Relaxed surfaces of Mn3LiSb2 (P4/nmm)

Miller indices refer to the conventional cell with roughly a = 4.2 Å, c = 13.2 Å. A slab's termination, or an adsorbate's site, needn't be the most stable one. Unless it was free, the lattice is the bulk crystal's, which may come from another functional.

A (001) slab (2 Li, 6 Mn and 4 Sb atoms, net moment 8.9 μB), relaxed in r2SCAN:
12
Lattice="4.1777 0 0 0 4.1777 0 0 0 25.6127" pbc="T T F"
Li 1.044 1.044 7.309
Sb 3.133 3.133 7.721
Mn 3.133 1.044 9.512
Mn 1.044 3.133 9.463
Sb 1.044 1.044 11.318
Mn 3.133 3.133 11.496
Mn 1.044 1.044 14.116
Sb 3.133 3.133 14.294
Mn 3.133 1.044 16.101
Mn 1.044 3.133 16.15
Sb 1.044 1.044 17.892
Li 3.133 3.133 18.304
